Relaxed structures from a DFT study of Ga on Si's site next to interstitial H in Si (Fd-3m)

They can include metastable forms and reference structures, such as a clean host or a free molecule. Learned potentials proposed many of the starting structures, and made any amorphous part.

A periodic cell (GaHSi255), relaxed in HSE06:
257
Lattice="-10.8781 10.8781 10.8781 10.8781 -10.8781 10.8781 10.8781 10.8781 -10.8781" pbc="T T T"
Si 9.518 9.518 -9.518
Si 10.882 8.163 -8.159
Si 8.158 10.877 -8.158
Si 9.525 6.807 -6.799
Si 6.798 9.518 -6.799
Si 6.798 14.955 -6.798
Si 5.44 5.444 -5.435
Si 10.877 5.439 -5.441
Si 8.159 8.16 -5.439
Si 13.596 8.158 -5.441
Si 8.157 13.596 -5.439
Si 9.52 4.08 -4.078
Si 6.8 6.803 -4.077
Si 12.237 6.797 -4.083
Si 4.078 9.519 -4.079
Si 9.517 9.519 -4.08
Si 6.791 12.237 -4.085
Si 4.077 14.957 -4.078
Si 4.08 4.109 -4.05
Si 5.441 2.721 -2.718
Si 10.877 2.718 -2.719
Si 8.159 5.44 -2.718
Si 13.593 5.409 -2.748
Si 2.718 5.458 -2.7
Si 5.439 8.161 -2.717
Si 10.877 8.158 -2.721
Si 2.719 10.879 -2.72
Si 8.148 10.879 -2.73
Si 5.437 13.598 -2.721
Si 2.717 16.309 -2.711
Si 4.08 1.361 -1.36
Si 9.524 1.359 -1.353
Si 20.397 1.357 -1.359
Si 1.36 4.081 -1.358
Si 6.8 4.08 -1.358
Si 12.236 4.076 -1.359
Si 17.682 4.068 -1.366
Si 14.967 6.75 -1.408
Si 9.518 6.8 -1.358
Si 1.36 9.519 -1.36
Si 6.798 9.52 -1.359
Si 4.079 12.238 -1.36
Si 9.505 12.236 -1.376
Si 1.358 14.952 -1.354
Si 6.796 14.958 -1.362
Si 1.359 20.395 -1.36
Si 4.08 6.81 -1.348
Si 13.59 8.086 -0.072
Si 0.001 -0.002 0
Si 5.438 0.001 -0.001
Si 10.881 -0.001 0.004
Si 16.307 0 0.009
Si 2.72 2.72 0
Si 8.159 2.719 0.001
Si 13.596 2.717 -0.001
Si 19.04 2.714 0.001
Si 0.002 5.438 0.002
Si 5.439 5.44 0.001
Si 10.877 5.439 0.002
Si 16.323 5.423 -0.007
Si 2.719 8.165 0.006
Si 8.158 8.16 0.002
Si 0.001 10.879 -0.001
Si 5.439 10.879 0
Si 10.858 10.881 -0.016
Si 2.719 13.595 0.002
Si -0.001 16.316 0.001
Si 4.076 -1.357 1.358
Si 9.517 -1.359 1.36
Si 14.951 -1.361 1.365
Si 1.365 1.355 1.358
Si 6.798 1.36 1.359
Si 12.238 1.359 1.362
Si 17.676 1.358 1.361
Si -1.343 4.061 1.358
Si 4.079 4.079 1.36
Si 9.517 4.079 1.361
Si 14.959 4.073 1.358
Si 1.361 6.799 1.361
Si 6.799 6.798 1.36
Si 12.237 6.795 1.367
Si -1.356 9.517 1.358
Si 4.08 9.521 1.362
Si 9.516 9.52 1.362
Si 1.359 12.237 1.36
Si 6.799 12.239 1.359
Si -1.36 14.959 1.362
Si 4.079 14.957 1.359
Si 1.36 17.677 1.359
Si 5.432 -2.713 2.719
Si 10.877 -2.719 2.719
Si 16.316 -2.719 2.72
Si 2.721 -0.001 2.719
Si 8.158 0.001 2.719
Si 13.594 0 2.722
Si 0.01 2.709 2.721
Si 5.436 2.717 2.719
Si 10.877 2.719 2.72
Si 16.317 2.717 2.72
Si -2.692 5.409 2.724
Si 2.72 5.439 2.72
Si 8.149 5.431 2.721
Si 13.598 5.431 2.718
Si 0.001 8.157 2.72
Si 5.439 8.158 2.719
Si 10.863 8.152 2.727
Si -2.713 10.877 2.72
Si 2.719 10.877 2.717
Si 8.157 10.88 2.721
Si 0 13.598 2.718
Si 5.438 13.598 2.718
Si -2.709 16.33 2.721
Si 2.719 16.317 2.718
Si 4.078 -4.079 4.078
Si 9.518 -4.078 4.078
Si 14.957 -4.078 4.081
Si 1.361 -1.357 4.079
Si 6.798 -1.359 4.078
Si 12.237 -1.361 4.079
Si -1.36 1.359 4.079
Si 4.078 1.359 4.079
Si 9.517 1.36 4.079
Si 14.954 1.359 4.079
Si 1.361 4.079 4.079
Si 6.792 4.074 4.08
Si 12.235 4.077 4.081
Si -1.357 6.797 4.079
Si 4.079 6.799 4.079
Si 9.508 6.787 4.076
Si 14.949 6.795 4.079
Si -4.074 9.523 4.079
Si 1.359 9.521 4.077
Si 6.799 9.517 4.08
Si -1.358 12.24 4.081
Si 4.08 12.233 4.074
Si -4.062 14.977 4.081
Si 1.359 14.957 4.077
Si 12.158 9.478 4.159
Si 8.16 -2.719 5.436
Si 13.598 -2.719 5.439
Si -0.001 0 5.439
Si 5.44 0.001 5.438
Si 10.88 0.001 5.436
Si 16.313 -0.001 5.435
Si 2.72 2.72 5.439
Si 8.157 2.719 5.439
Si 13.596 2.719 5.44
Si 0.001 5.439 5.439
Si 5.437 5.438 5.439
Si 10.876 5.439 5.44
Si 16.314 5.439 5.439
Si -2.719 8.158 5.439
Si 2.72 8.163 5.434
Si 8.156 8.156 5.441
Si 0 10.878 5.439
Si 5.439 10.876 5.438
Si -2.718 13.6 5.441
Si 2.717 13.587 5.428
Si 5.437 16.316 5.436
Si 13.589 8.152 5.453
Si -5.423 10.881 5.459
Si 10.831 10.872 5.485
Si 6.803 -4.082 6.793
Si 12.238 -4.078 6.798
Si 4.08 -1.361 6.794
Si 9.524 -1.361 6.792
Si 1.357 1.362 6.796
Si 6.797 1.36 6.799
Si 12.237 1.36 6.799
Si -1.362 4.08 6.797
Si 4.077 4.081 6.798
Si 9.517 4.079 6.799
Si -4.082 6.8 6.798
Si 1.359 6.807 6.791
Si 6.796 6.797 6.799
Si 12.24 6.787 6.809
Si -6.802 9.52 6.8
Si -1.36 9.519 6.799
Si 4.079 9.518 6.798
Si 9.483 9.516 6.833
Si -4.064 12.236 6.812
Si 1.359 12.237 6.799
Si 6.797 12.235 6.798
Si 4.08 14.939 6.781
Si 5.442 -2.724 8.149
Si 8.17 0.001 8.147
Si 2.718 5.452 8.147
Si 10.879 -8.158 8.16
Si 8.16 -5.442 8.156
Si 10.881 -2.719 8.156
Si 2.718 -0.001 8.151
Si -0.002 2.722 8.156
Si 5.437 2.721 8.159
Si 10.877 2.719 8.159
Si -2.721 5.44 8.157
Si 8.157 5.439 8.159
Si -5.441 8.16 8.158
Si -0.001 8.16 8.157
Si 5.437 8.159 8.159
Si 10.876 8.156 8.16
Si -8.161 10.88 8.16
Si -2.71 10.879 8.169
Si 2.718 10.877 8.158
Si 8.136 10.879 8.181
Si 5.438 13.592 8.155
Si 9.524 -4.082 9.513
Si 1.359 -1.356 9.513
Si 6.817 -1.364 9.499
Si 4.064 1.368 9.513
Si 9.518 1.36 9.519
Si 1.357 4.099 9.501
Si 6.796 4.081 9.52
Si -6.8 6.798 9.518
Si -1.363 6.803 9.516
Si 4.078 6.8 9.518
Si 9.517 6.797 9.521
Si -4.08 9.52 9.518
Si 1.359 9.518 9.518
Si 6.784 9.517 9.532
Si 4.077 12.236 9.518
Si 5.474 0.027 10.843
Si 8.168 -2.724 10.874
Si -2.722 2.721 10.875
Si 2.71 2.748 10.861
Si 8.157 2.721 10.879
Si -5.441 5.44 10.877
Si -0.005 5.444 10.876
Si 5.437 5.441 10.879
Si -8.159 8.158 10.877
Si -2.722 8.161 10.878
Si 2.718 8.159 10.878
Si 8.157 8.159 10.879
Si 4.271 -1.575 12.045
Si 6.845 -4.128 12.227
Si 1.285 1.436 12.17
Si -1.39 4.109 12.237
Si 4.077 4.084 12.24
Si -4.092 6.811 12.236
Si 1.357 6.8 12.237
Si 6.799 6.8 12.239
Si 6.803 1.368 12.252
H 3.307 -0.937 13.003
Si 5.509 -2.792 13.605
Si 5.456 2.748 13.606
Si -0.037 2.756 13.586
Si 2.717 5.442 13.599
Si -2.739 5.458 13.598
Ga 2.451 0.292 13.866
Si -1.361 1.361 14.958
Si 4.147 1.436 15.031
Si -4.082 4.081 14.956
Si 1.36 4.078 14.956
Si -2.722 2.72 16.316
Si 0.001 5.438 16.315
Si 2.731 2.756 16.353
Si 1.359 1.361 17.677
Si -1.358 4.077 17.675

A periodic cell (GaHSi255), relaxed in DD-r2SCAN (8.5% exact exchange):
257
Lattice="-10.8755 10.8755 10.8755 10.8755 -10.8755 10.8755 10.8755 10.8755 -10.8755" pbc="T T T"
Si 9.516 9.516 -9.516
Si 10.879 8.161 -8.157
Si 8.156 10.874 -8.156
Si 9.522 6.805 -6.797
Si 6.796 9.516 -6.797
Si 6.796 14.951 -6.796
Si 5.439 5.442 -5.434
Si 10.875 5.438 -5.439
Si 8.157 8.158 -5.437
Si 13.593 8.156 -5.439
Si 8.155 13.593 -5.437
Si 9.517 4.079 -4.077
Si 6.798 6.801 -4.076
Si 12.234 6.796 -4.081
Si 4.077 9.516 -4.078
Si 9.515 9.517 -4.078
Si 6.79 12.235 -4.083
Si 4.076 14.953 -4.077
Si 4.079 4.107 -4.049
Si 5.439 2.721 -2.717
Si 10.874 2.718 -2.718
Si 8.157 5.439 -2.717
Si 13.59 5.409 -2.746
Si 2.718 5.456 -2.7
Si 5.437 8.159 -2.716
Si 10.875 8.156 -2.719
Si 2.719 10.876 -2.718
Si 8.146 10.876 -2.727
Si 5.436 13.594 -2.72
Si 2.716 16.305 -2.71
Si 4.078 1.361 -1.359
Si 9.521 1.359 -1.353
Si 14.952 1.357 -1.359
Si 20.391 1.357 -1.358
Si 1.36 4.08 -1.357
Si 6.798 4.079 -1.357
Si 12.233 4.076 -1.359
Si 17.678 4.068 -1.365
Si 9.515 6.799 -1.357
Si 14.963 6.751 -1.404
Si 1.36 9.517 -1.359
Si 6.797 9.518 -1.359
Si 4.078 12.235 -1.359
Si 9.504 12.233 -1.374
Si 1.358 14.949 -1.353
Si 6.794 14.954 -1.361
Si 1.358 20.39 -1.36
Si 4.079 6.808 -1.348
Si 13.585 8.087 -0.068
Si 0 -0.002 0
Si 5.437 0.001 0
Si 10.878 -0.001 0.004
Si 16.304 0 0.009
Si 2.72 2.719 0.001
Si 8.157 2.719 0.002
Si 13.593 2.716 0
Si 19.035 2.713 0.001
Si 0.002 5.436 0.002
Si 5.438 5.439 0.002
Si 10.874 5.438 0.002
Si 16.319 5.422 -0.006
Si 2.718 8.163 0.007
Si 8.156 8.158 0.002
Si 0.001 10.876 -0.001
Si 5.438 10.877 0.001
Si 10.857 10.88 -0.013
Si 2.718 13.592 0.003
Si -0.001 16.312 0.002
Si 4.075 -1.357 1.358
Si 9.515 -1.359 1.36
Si 14.948 -1.361 1.365
Si 1.364 1.355 1.358
Si 6.796 1.36 1.36
Si 12.235 1.359 1.362
Si 17.672 1.357 1.361
Si -1.344 4.062 1.358
Si 4.078 4.078 1.36
Si 9.514 4.078 1.362
Si 14.955 4.073 1.358
Si 1.36 6.797 1.361
Si 6.797 6.797 1.361
Si 12.234 6.794 1.368
Si -1.356 9.515 1.359
Si 4.079 9.519 1.362
Si 9.514 9.518 1.362
Si 1.359 12.234 1.361
Si 6.797 12.236 1.359
Si -1.36 14.955 1.362
Si 4.077 14.954 1.359
Si 1.359 17.673 1.359
Si 5.431 -2.712 2.719
Si 10.874 -2.718 2.718
Si 16.312 -2.719 2.72
Si 2.72 -0.001 2.719
Si 8.156 0.001 2.719
Si 13.591 0 2.721
Si 0.009 2.709 2.721
Si 5.434 2.716 2.719
Si 10.874 2.719 2.72
Si 16.313 2.716 2.72
Si -2.693 5.409 2.723
Si 2.719 5.438 2.72
Si 8.147 5.43 2.721
Si 13.595 5.43 2.718
Si 0.001 8.156 2.72
Si 5.438 8.156 2.719
Si 10.861 8.151 2.727
Si -2.712 10.875 2.719
Si 2.718 10.875 2.718
Si 8.155 10.878 2.721
Si -0.001 13.595 2.718
Si 5.437 13.595 2.718
Si -2.71 16.325 2.721
Si 2.718 16.313 2.718
Si 4.076 -4.078 4.077
Si 9.515 -4.077 4.077
Si 14.954 -4.078 4.08
Si 1.36 -1.357 4.078
Si 6.797 -1.359 4.077
Si 12.235 -1.36 4.078
Si -1.36 1.358 4.079
Si 4.077 1.359 4.078
Si 9.515 1.359 4.079
Si 14.951 1.359 4.078
Si 1.36 4.078 4.078
Si 6.791 4.073 4.079
Si 12.232 4.077 4.081
Si -1.357 6.796 4.079
Si 4.078 6.798 4.078
Si 9.505 6.786 4.076
Si 14.945 6.794 4.079
Si -4.074 9.522 4.079
Si 1.359 9.518 4.077
Si 6.797 9.515 4.079
Si -1.358 12.237 4.081
Si 4.079 12.23 4.074
Si -4.063 14.971 4.08
Si 1.359 14.953 4.077
Si 12.158 9.476 4.155
Si 10.876 -5.437 5.437
Si 8.158 -2.718 5.435
Si 13.594 -2.718 5.438
Si -0.001 0 5.438
Si 5.438 0.001 5.437
Si 10.879 0.001 5.434
Si 16.309 -0.001 5.435
Si 2.719 2.719 5.438
Si 8.155 2.719 5.438
Si 13.593 2.719 5.439
Si -5.44 5.438 5.439
Si 0.001 5.438 5.438
Si 5.436 5.437 5.438
Si 10.874 5.437 5.439
Si -2.719 8.156 5.438
Si 2.719 8.161 5.434
Si 8.154 8.154 5.44
Si -0.001 10.875 5.439
Si 5.437 10.874 5.437
Si -2.718 13.596 5.44
Si 2.717 13.584 5.428
Si 8.154 13.595 5.437
Si 5.435 16.312 5.435
Si 13.586 8.151 5.452
Si -5.425 10.88 5.456
Si 10.831 10.869 5.482
Si 6.801 -4.082 6.791
Si 12.236 -4.077 6.797
Si 4.079 -1.361 6.793
Si 9.523 -1.36 6.79
Si 1.356 1.362 6.795
Si 6.796 1.36 6.797
Si 12.234 1.359 6.798
Si -1.361 4.079 6.796
Si 4.076 4.08 6.797
Si 9.515 4.078 6.798
Si -4.081 6.799 6.797
Si 1.359 6.805 6.791
Si 6.794 6.796 6.798
Si 12.237 6.786 6.807
Si -6.8 9.518 6.799
Si -1.36 9.517 6.798
Si 4.077 9.516 6.797
Si 9.482 9.514 6.83
Si -4.065 12.233 6.809
Si 1.359 12.234 6.798
Si 6.795 12.232 6.797
Si 4.079 14.937 6.781
Si 5.441 -2.723 8.146
Si 2.718 -0.001 8.15
Si 8.17 0.002 8.143
Si 2.717 5.449 8.147
Si 10.876 -8.156 8.159
Si 8.158 -5.44 8.155
Si 10.878 -2.718 8.154
Si -0.002 2.721 8.155
Si 5.436 2.72 8.158
Si 10.875 2.719 8.158
Si -2.721 5.439 8.156
Si 8.155 5.437 8.158
Si -5.44 8.158 8.157
Si -0.001 8.158 8.156
Si 5.435 8.157 8.158
Si 10.873 8.154 8.159
Si -8.159 10.878 8.158
Si -2.711 10.876 8.166
Si 2.718 10.874 8.157
Si 8.135 10.876 8.178
Si 5.436 13.589 8.154
Si 9.522 -4.082 9.511
Si 1.358 -1.354 9.512
Si 6.819 -1.365 9.494
Si 4.064 1.366 9.512
Si 9.516 1.36 9.517
Si 1.358 4.095 9.501
Si 6.794 4.079 9.518
Si -6.799 6.797 9.516
Si -1.362 6.801 9.515
Si 4.076 6.798 9.516
Si 9.515 6.796 9.519
Si -4.079 9.518 9.516
Si 1.358 9.516 9.517
Si 6.783 9.515 9.53
Si 5.477 0.024 10.836
Si 8.167 -2.723 10.872
Si -2.721 2.721 10.873
Si 2.71 2.744 10.862
Si 8.155 2.72 10.877
Si -5.44 5.439 10.875
Si -0.005 5.442 10.874
Si 5.435 5.439 10.877
Si -8.158 8.157 10.875
Si -2.722 8.159 10.875
Si 2.717 8.157 10.876
Si 8.155 8.157 10.877
Si 4.273 -1.573 12.039
Si 6.842 -4.125 12.225
Si 1.289 1.432 12.175
Si 6.801 1.366 12.249
Si -1.389 4.107 12.234
Si 4.076 4.082 12.237
Si -4.09 6.808 12.234
Si 1.357 6.798 12.234
Si 6.797 6.798 12.236
H 3.332 -0.883 12.979
Si 5.505 -2.788 13.604
Si 5.451 2.744 13.603
Si -0.036 2.755 13.584
Si 2.716 5.44 13.597
Si -2.738 5.456 13.595
Ga 2.449 0.285 13.864
Si -1.361 1.361 14.955
Si 4.138 1.432 15.024
Si -4.081 4.08 14.953
Si 1.359 4.078 14.954
Si 2.729 2.754 16.349
Si 1.358 1.361 17.674
Si -1.358 4.077 17.671

A periodic cell (GaHSi255), relaxed in r2SCAN:
257
Lattice="-10.8885 10.8885 10.8885 10.8885 -10.8885 10.8885 10.8885 10.8885 -10.8885" pbc="T T T"
Si 9.527 9.527 -9.527
Si 10.892 8.17 -8.166
Si 8.166 10.887 -8.165
Si 9.533 6.812 -6.805
Si 6.804 9.527 -6.805
Si 6.804 14.969 -6.804
Si 5.446 5.448 -5.44
Si 10.887 5.444 -5.445
Si 8.167 8.168 -5.444
Si 13.609 8.165 -5.446
Si 8.165 13.609 -5.443
Si 4.083 4.112 -4.054
Si 9.528 4.084 -4.082
Si 6.806 6.808 -4.081
Si 12.248 6.804 -4.085
Si 4.082 9.528 -4.082
Si 9.526 9.529 -4.083
Si 6.798 12.249 -4.088
Si 4.081 14.971 -4.082
Si 5.446 2.724 -2.72
Si 10.887 2.721 -2.721
Si 8.167 5.445 -2.72
Si 13.606 5.416 -2.748
Si 2.721 5.463 -2.703
Si 5.444 8.169 -2.72
Si 10.887 8.166 -2.722
Si 2.722 10.889 -2.722
Si 8.156 10.889 -2.731
Si 5.442 13.611 -2.723
Si 2.72 16.325 -2.713
Si 4.083 1.362 -1.361
Si 9.532 1.361 -1.354
Si 14.97 1.359 -1.361
Si 20.415 1.359 -1.359
Si 1.362 4.084 -1.359
Si 6.806 4.084 -1.359
Si 12.248 4.081 -1.36
Si 17.699 4.073 -1.366
Si 9.527 6.807 -1.359
Si 14.981 6.76 -1.405
Si 1.362 9.528 -1.361
Si 6.805 9.529 -1.36
Si 4.083 12.25 -1.36
Si 9.515 12.247 -1.375
Si 1.36 14.966 -1.355
Si 6.802 14.972 -1.362
Si 4.081 17.693 -1.361
Si 1.36 20.414 -1.361
Si 4.084 6.817 -1.349
Si 13.6 8.098 -0.067
Si 0 -0.002 0
Si 5.443 0.001 0
Si 10.891 -0.001 0.004
Si 16.323 0 0.009
Si 2.723 2.722 0.001
Si 8.167 2.722 0.002
Si 13.609 2.72 0
Si 19.057 2.717 0.002
Si 0.003 5.442 0.002
Si 5.444 5.445 0.002
Si 10.887 5.445 0.002
Si 16.338 5.429 -0.006
Si 2.722 8.173 0.007
Si 8.166 8.168 0.002
Si 0.001 10.889 -0.001
Si 5.444 10.889 0.001
Si 10.87 10.893 -0.012
Si 2.722 13.608 0.003
Si -0.001 16.331 0.002
Si 4.08 -1.358 1.36
Si 9.526 -1.361 1.361
Si 14.966 -1.362 1.366
Si 1.365 1.356 1.36
Si 6.804 1.361 1.361
Si 12.249 1.36 1.364
Si 17.693 1.359 1.363
Si -1.346 4.067 1.36
Si 4.083 4.083 1.362
Si 9.525 4.083 1.363
Si 14.973 4.078 1.36
Si 1.362 6.805 1.363
Si 6.805 6.805 1.362
Si 12.248 6.802 1.37
Si -1.357 9.526 1.36
Si 4.084 9.53 1.364
Si 9.525 9.53 1.364
Si 1.361 12.249 1.363
Si 6.805 12.251 1.361
Si -1.362 14.973 1.363
Si 4.082 14.972 1.361
Si 1.36 17.694 1.361
Si 5.437 -2.716 2.722
Si 10.887 -2.722 2.722
Si 16.332 -2.722 2.724
Si 2.723 -0.001 2.722
Si 8.166 0.001 2.722
Si 13.608 0 2.724
Si 0.009 2.712 2.724
Si 5.441 2.719 2.722
Si 10.887 2.722 2.723
Si 16.333 2.72 2.723
Si -2.696 5.416 2.726
Si 2.722 5.444 2.723
Si 8.157 5.436 2.724
Si 13.611 5.437 2.721
Si 0.001 8.165 2.723
Si 5.444 8.166 2.723
Si 10.873 8.16 2.73
Si -2.716 10.888 2.722
Si 2.721 10.888 2.721
Si 8.164 10.89 2.724
Si -0.001 13.611 2.722
Si 5.443 13.611 2.721
Si -2.713 16.344 2.724
Si 2.721 16.332 2.721
Si 4.081 -4.083 4.082
Si 9.527 -4.082 4.082
Si 14.972 -4.083 4.085
Si 1.362 -1.359 4.083
Si 6.804 -1.36 4.082
Si 12.25 -1.362 4.083
Si -1.362 1.36 4.084
Si 4.081 1.36 4.083
Si 9.526 1.361 4.083
Si 14.969 1.36 4.083
Si 1.362 4.083 4.083
Si 6.799 4.078 4.084
Si 12.247 4.081 4.086
Si -1.359 6.804 4.084
Si 4.083 6.806 4.083
Si 9.516 6.793 4.081
Si 14.962 6.802 4.084
Si -4.079 9.534 4.084
Si 1.361 9.53 4.082
Si 6.805 9.526 4.084
Si 4.084 12.245 4.079
Si -1.36 12.252 4.086
Si -4.069 14.987 4.084
Si 1.36 14.971 4.082
Si 12.173 9.485 4.16
Si 10.889 -5.444 5.444
Si 8.168 -2.721 5.441
Si 13.611 -2.722 5.445
Si -0.001 0 5.445
Si 5.445 0.001 5.443
Si 10.892 0.001 5.44
Si 16.328 -0.001 5.441
Si 2.722 2.722 5.445
Si 8.165 2.722 5.445
Si 13.61 2.722 5.445
Si -5.447 5.445 5.445
Si 0.001 5.444 5.445
Si 5.442 5.443 5.445
Si 10.887 5.444 5.446
Si -2.723 8.166 5.445
Si 2.722 8.17 5.441
Si 8.163 8.164 5.447
Si -0.001 10.888 5.445
Si 5.443 10.887 5.444
Si -2.721 13.612 5.446
Si 2.72 13.601 5.435
Si 8.164 13.611 5.444
Si 5.442 16.331 5.441
Si 13.603 8.16 5.459
Si -5.433 10.893 5.462
Si 10.844 10.882 5.488
Si 6.81 -4.087 6.799
Si 12.25 -4.082 6.806
Si 4.084 -1.363 6.801
Si 9.536 -1.362 6.797
Si 1.358 1.363 6.804
Si 6.804 1.362 6.805
Si 12.249 1.361 6.806
Si -1.363 4.084 6.804
Si 4.081 4.084 6.806
Si 9.526 4.082 6.807
Si -4.086 6.807 6.806
Si 1.36 6.812 6.799
Si 6.802 6.804 6.806
Si 12.251 6.793 6.816
Si -6.808 9.53 6.807
Si -1.362 9.529 6.806
Si 4.082 9.527 6.805
Si 9.494 9.526 6.838
Si -4.07 12.247 6.817
Si 1.36 12.248 6.806
Si 6.803 12.247 6.805
Si 4.084 14.955 6.79
Si 10.888 -8.166 8.169
Si 8.168 -5.447 8.164
Si 5.448 -2.727 8.156
Si 10.891 -2.721 8.164
Si 2.721 -0.001 8.16
Si 8.182 0.002 8.151
Si -0.002 2.724 8.165
Si 5.442 2.723 8.167
Si 10.888 2.722 8.168
Si -2.724 5.445 8.166
Si 8.165 5.444 8.168
Si 2.72 5.455 8.157
Si -5.447 8.168 8.167
Si -0.001 8.168 8.165
Si 5.442 8.166 8.168
Si 10.886 8.164 8.169
Si -8.169 10.89 8.168
Si -2.714 10.889 8.176
Si 2.721 10.887 8.166
Si 8.145 10.889 8.188
Si 5.442 13.605 8.163
Si 9.534 -4.087 9.523
Si 1.36 -1.355 9.523
Si 6.831 -1.367 9.502
Si 4.07 1.367 9.523
Si 9.527 1.362 9.529
Si 1.36 4.099 9.512
Si 6.802 4.084 9.53
Si -1.364 6.808 9.526
Si 4.081 6.806 9.527
Si 9.526 6.804 9.53
Si -4.084 9.529 9.528
Si 1.36 9.527 9.528
Si 6.791 9.526 9.541
Si 5.488 0.022 10.845
Si 8.177 -2.727 10.885
Si -2.725 2.724 10.886
Si 2.713 2.746 10.876
Si 8.165 2.723 10.89
Si -5.447 5.445 10.888
Si -0.004 5.448 10.887
Si 5.442 5.446 10.891
Si -8.167 8.166 10.888
Si -2.725 8.169 10.889
Si 2.72 8.166 10.889
Si 8.164 8.166 10.891
Si 4.282 -1.575 12.05
Si 6.849 -4.129 12.24
Si 1.289 1.434 12.192
Si -1.391 4.112 12.249
Si -4.095 6.817 12.249
Si 1.359 6.806 12.249
Si 6.809 1.367 12.263
Si 4.08 4.087 12.252
Si 6.805 6.806 12.251
H 3.353 -0.85 12.981
Si 5.511 -2.79 13.62
Si 5.457 2.746 13.619
Si -0.037 2.759 13.601
Si 2.719 5.447 13.613
Si -2.742 5.463 13.611
Ga 2.448 0.286 13.885
Si -1.363 1.363 14.973
Si 4.141 1.434 15.043
Si -4.086 4.084 14.971
Si 1.36 4.083 14.972
Si 2.731 2.759 16.369
Si 1.359 1.363 17.696
Si -1.36 4.081 17.692
